Relaxed structures: P63/mmc WS2(0001) on P21/c Ba3P14(011)

12 cells of WS2(0001) on 1 of Ba3P14(011), with [11-20] along [100]; the film is strained by +3.2% and −0.4% in the plane and −0.1% along its normal. The learned potential PET-MAD placed the film on the substrate, for up to three pairs of terminations. DFT then relaxed up to 6 Å on each side of the interface, with the rest of the substrate held and the rest of the film rigid, and the same atoms of each slab alone.

The interface (18 Ba, 84 P, 96 S and 48 W atoms), relaxed in r2SCAN+rVV10:
246
Lattice="6.5364 0 0 -0.0787 16.3874 0 0 0 64" pbc="T T F"
P 4.071 11.385 7.501
P 2.618 12.715 8.309
Ba 1.802 9.456 8.972
P 5.427 11.335 9.211
P 5.768 13.468 9.595
P 3.735 14.065 9.7
P 0.5 6.123 10.039
P 2.545 6.594 10.537
P 2.622 12.314 10.594
P 5.818 7.809 10.94
P 4.075 10.745 10.852
Ba 1.182 15.764 10.976
P 5.298 1.695 11.415
P 6.01 5.808 12.002
P 0.719 9.046 11.975
Ba 3.244 4.07 12.518
P 2.201 7.535 12.5
P 4.102 0.326 12.641
Ba 6.396 12.137 12.567
P 0.238 2.201 12.9
P 5.551 15.292 13.28
P 0.911 6.112 13.573
P 0.51 0.304 14.148
Ba 5.051 8.326 14.312
P 3.471 12.188 14.312
P 2.025 13.774 14.365
P 3.746 1.392 14.531
P 5.771 1.986 14.939
P 2.464 10.351 15.07
P 3.962 5.451 15.418
P 0.439 10.898 15.539
P 0.8 13.013 16.019
Ba 4.478 15.013 16.272
P 2.562 6.705 16.48
P 3.739 11.548 16.492
Ba 1.822 3.24 16.7
P 5.5 5.24 16.954
P 5.862 7.355 17.434
P 2.339 12.802 17.554
P 3.837 7.902 17.902
P 0.529 16.267 18.034
P 2.633 0.473 18.442
P 4.275 4.479 18.607
P 2.829 6.065 18.66
Ba 1.25 9.927 18.661
P 5.869 1.562 18.825
P 5.333 12.089 19.367
P 0.733 2.911 19.763
P 6.058 16.008 20.004
P 2.271 1.482 20.362
Ba 6.458 6.084 20.445
Ba 3.15 14.278 20.445
P 4.108 10.687 20.528
P 0.243 12.548 20.886
P 5.646 9.258 21.127
P 1.046 0.08 21.523
P 0.51 10.607 22.066
Ba 5.13 2.242 22.229
P 3.55 6.104 22.23
P 2.104 7.689 22.283
P 3.746 11.695 22.448
P 5.771 12.289 22.857
P 2.543 4.266 22.988
P 3.962 15.754 23.336
P 0.517 4.813 23.456
P 0.879 6.929 23.936
Ba 4.557 8.928 24.19
P 2.64 0.621 24.398
P 3.818 5.464 24.41
Ba 1.822 13.543 24.618
P 5.5 15.543 24.871
P 5.94 1.271 25.351
P 2.417 6.717 25.472
P 3.915 1.818 25.82
P 0.608 10.183 25.951
P 2.633 10.776 26.359
P 4.275 14.782 26.525
Ba 1.328 3.843 26.578
P 2.829 16.368 26.578
P 5.885 11.887 26.749
P 5.381 6.059 27.241
P 0.756 13.277 27.62
P 6.163 9.992 28.001
P 2.31 11.866 28.245
Ba 6.51 0.009 28.284
P 4.163 4.634 28.401
Ba 3.136 8.108 28.385
P 0.293 6.485 28.766
P 5.721 3.194 28.928
P 1.119 10.496 29.478
P 0.629 4.514 29.86
Ba 5.161 12.803 30.033
P 3.629 16.283 29.969
P 2.141 1.545 30.083
P 3.835 5.586 30.365
P 5.877 6.181 30.766
P 2.7 14.495 30.947
P 0.537 0.624 31.405
P 0.629 14.872 31.405
Ba 5.034 2.943 32.041
P 4.151 15.726 31.989
P 1.907 2.102 32.183
S 5.28 5.545 34.941
S 2.012 5.553 34.934
S 0.368 8.295 34.909
S 3.635 8.295 34.909
S 1.99 11.044 34.916
S 5.258 11.044 34.914
S 0.344 13.781 34.948
S 3.61 13.782 34.944
S 2.044 0.112 34.979
S 5.328 0.13 34.993
S 0.383 2.826 34.998
S 3.662 2.833 35.01
W 3.672 0.997 36.54
W 2.018 3.75 36.522
W 5.293 3.744 36.541
W 0.379 6.472 36.473
W 3.641 6.472 36.474
W 1.999 9.203 36.456
W 5.268 9.201 36.455
W 0.353 11.934 36.474
W 3.621 11.933 36.473
W 1.973 14.662 36.51
W 5.246 14.663 36.505
W 0.415 1.002 36.553
S 2.013 5.598 38.039
S 5.282 5.602 38.042
S 0.368 8.312 38.008
S 3.635 8.312 38.008
S 1.99 11.026 38.015
S 5.258 11.024 38.013
S 0.342 13.746 38.048
S 3.615 13.746 38.044
S 2.049 0.087 38.087
S 5.313 0.091 38.083
S 3.654 2.846 38.08
S 0.398 2.851 38.086
S 0.415 1.002 41.157
S 3.684 1.002 41.157
S 2.036 3.733 41.157
S 5.305 3.733 41.157
S 0.389 6.464 41.157
S 3.657 6.464 41.157
S 2.01 9.195 41.157
S 5.278 9.195 41.157
S 0.363 11.927 41.157
S 3.631 11.927 41.157
S 1.984 14.658 41.157
S 5.252 14.658 41.157
W 2.053 0.102 42.707
W 5.321 0.102 42.707
W 0.405 2.833 42.707
W 3.674 2.833 42.707
W 2.026 5.564 42.707
W 5.295 5.564 42.707
W 0.379 8.296 42.707
W 3.647 8.296 42.707
W 2 11.027 42.707
W 5.268 11.027 42.707
W 0.353 13.758 42.707
W 3.621 13.758 42.707
S 0.415 1.002 44.257
S 3.684 1.002 44.257
S 2.036 3.734 44.257
S 5.305 3.734 44.257
S 0.389 6.465 44.257
S 3.657 6.465 44.257
S 2.01 9.196 44.257
S 5.278 9.196 44.257
S 0.363 11.927 44.257
S 3.631 11.927 44.257
S 1.984 14.659 44.257
S 5.252 14.659 44.257
S 2.051 0.099 47.358
S 5.319 0.099 47.358
S 0.404 2.83 47.358
S 3.672 2.83 47.358
S 2.024 5.561 47.358
S 5.293 5.561 47.358
S 0.377 8.293 47.358
S 3.645 8.293 47.358
S 1.998 11.024 47.358
S 5.266 11.024 47.358
S 0.351 13.755 47.358
S 3.619 13.755 47.358
W 0.413 0.999 48.908
W 3.681 0.999 48.908
W 2.034 3.73 48.908
W 5.302 3.73 48.908
W 0.387 6.461 48.908
W 3.655 6.461 48.908
W 2.008 9.192 48.908
W 5.276 9.192 48.908
W 0.361 11.924 48.908
W 3.629 11.924 48.908
W 1.981 14.655 48.908
W 5.25 14.655 48.908
S 2.051 0.098 50.459
S 5.319 0.098 50.459
S 0.404 2.829 50.459
S 3.672 2.829 50.459
S 2.025 5.561 50.459
S 5.293 5.561 50.459
S 0.378 8.292 50.459
S 3.646 8.292 50.459
S 1.999 11.023 50.459
S 5.267 11.023 50.459
S 0.351 13.754 50.459
S 3.62 13.754 50.459
S 0.415 1.004 53.516
S 3.683 1.004 53.516
S 2.036 3.735 53.516
S 5.305 3.735 53.516
S 0.389 6.466 53.516
S 3.657 6.466 53.516
S 2.01 9.198 53.516
S 5.278 9.198 53.516
S 0.363 11.929 53.516
S 3.631 11.929 53.516
S 1.984 14.66 53.516
S 5.252 14.66 53.516
W 2.053 0.105 55.066
W 5.321 0.105 55.066
W 0.406 2.837 55.066
W 3.674 2.837 55.066
W 2.027 5.568 55.066
W 5.295 5.568 55.066
W 0.38 8.299 55.066
W 3.648 8.299 55.066
W 2.001 11.03 55.066
W 5.269 11.03 55.066
W 0.353 13.762 55.066
W 3.622 13.762 55.066
S 0.414 1.007 56.616
S 3.682 1.007 56.616
S 2.035 3.738 56.616
S 5.303 3.738 56.616
S 0.388 6.47 56.616
S 3.656 6.47 56.616
S 2.009 9.201 56.616
S 5.277 9.201 56.616
S 0.362 11.932 56.616
S 3.63 11.932 56.616
S 1.983 14.663 56.616
S 5.251 14.663 56.616

The strained slab of P63/mmc WS2(0001) alone (96 S and 48 W atoms), relaxed in r2SCAN+rVV10:
144
Lattice="6.5364 0 0 -0.0787 16.3874 0 0 0 35.84" pbc="T T F"
S 2.015 0.192 7.11
S 5.283 0.192 7.11
S 0.368 2.923 7.11
S 3.636 2.923 7.11
S 1.989 5.654 7.11
S 5.257 5.654 7.11
S 0.342 8.386 7.11
S 3.61 8.386 7.11
S 1.963 11.117 7.11
S 5.231 11.117 7.11
S 0.315 13.848 7.11
S 3.584 13.848 7.11
W 0.376 1.094 8.659
W 3.644 1.094 8.659
W 1.997 3.825 8.659
W 5.265 3.825 8.659
W 0.35 6.557 8.659
W 3.618 6.557 8.659
W 1.971 9.288 8.659
W 5.239 9.288 8.659
W 0.323 12.019 8.659
W 3.592 12.019 8.659
W 1.944 14.75 8.659
W 5.213 14.75 8.659
S 2.013 0.195 10.207
S 5.281 0.195 10.207
S 0.366 2.926 10.207
S 3.634 2.926 10.207
S 1.987 5.658 10.207
S 5.255 5.658 10.207
S 0.339 8.389 10.207
S 3.608 8.389 10.207
S 1.96 11.12 10.207
S 5.229 11.12 10.207
S 0.313 13.851 10.207
S 3.581 13.851 10.207
S 0.378 1.095 13.271
S 3.646 1.095 13.271
S 1.999 3.827 13.271
S 5.267 3.827 13.271
S 0.351 6.558 13.271
S 3.62 6.558 13.271
S 1.972 9.289 13.271
S 5.24 9.289 13.271
S 0.325 12.02 13.271
S 3.593 12.02 13.271
S 1.946 14.752 13.271
S 5.214 14.752 13.271
W 2.015 0.196 14.821
W 5.283 0.196 14.821
W 0.367 2.927 14.821
W 3.636 2.927 14.821
W 1.988 5.658 14.821
W 5.257 5.658 14.821
W 0.341 8.389 14.821
W 3.609 8.389 14.821
W 1.962 11.121 14.821
W 5.23 11.121 14.821
W 0.315 13.852 14.821
W 3.583 13.852 14.821
S 0.378 1.096 16.37
S 3.646 1.096 16.37
S 1.999 3.827 16.37
S 5.267 3.827 16.37
S 0.351 6.559 16.37
S 3.62 6.559 16.37
S 1.972 9.29 16.37
S 5.241 9.29 16.37
S 0.325 12.021 16.37
S 3.593 12.021 16.37
S 1.946 14.752 16.37
S 5.214 14.752 16.37
S 2.013 0.193 19.472
S 5.281 0.193 19.472
S 0.366 2.924 19.472
S 3.634 2.924 19.472
S 1.987 5.655 19.472
S 5.255 5.655 19.472
S 0.339 8.386 19.472
S 3.607 8.386 19.472
S 1.96 11.117 19.472
S 5.228 11.117 19.472
S 0.313 13.849 19.472
S 3.581 13.849 19.472
W 0.375 1.092 21.022
W 3.643 1.092 21.022
W 1.996 3.824 21.022
W 5.264 3.824 21.022
W 0.349 6.555 21.022
W 3.617 6.555 21.022
W 1.97 9.286 21.022
W 5.238 9.286 21.022
W 0.323 12.017 21.022
W 3.591 12.017 21.022
W 1.944 14.748 21.022
W 5.212 14.748 21.022
S 2.013 0.192 22.572
S 5.282 0.192 22.572
S 0.366 2.923 22.572
S 3.634 2.923 22.572
S 1.987 5.654 22.572
S 5.255 5.654 22.572
S 0.34 8.386 22.572
S 3.608 8.386 22.572
S 1.961 11.117 22.572
S 5.229 11.117 22.572
S 0.314 13.848 22.572
S 3.582 13.848 22.572
S 0.377 1.098 25.63
S 3.646 1.098 25.63
S 1.998 3.829 25.63
S 5.267 3.829 25.63
S 0.351 6.56 25.63
S 3.619 6.56 25.63
S 1.972 9.291 25.63
S 5.24 9.291 25.63
S 0.325 12.023 25.63
S 3.593 12.023 25.63
S 1.946 14.754 25.63
S 5.214 14.754 25.63
W 2.015 0.199 27.18
W 5.284 0.199 27.18
W 0.368 2.93 27.18
W 3.636 2.93 27.18
W 1.989 5.662 27.18
W 5.257 5.662 27.18
W 0.342 8.393 27.18
W 3.61 8.393 27.18
W 1.963 11.124 27.18
W 5.231 11.124 27.18
W 0.316 13.855 27.18
W 3.584 13.855 27.18
S 0.376 1.101 28.73
S 3.645 1.101 28.73
S 1.997 3.832 28.73
S 5.266 3.832 28.73
S 0.35 6.563 28.73
S 3.618 6.563 28.73
S 1.971 9.294 28.73
S 5.239 9.294 28.73
S 0.324 12.026 28.73
S 3.592 12.026 28.73
S 1.945 14.757 28.73
S 5.213 14.757 28.73
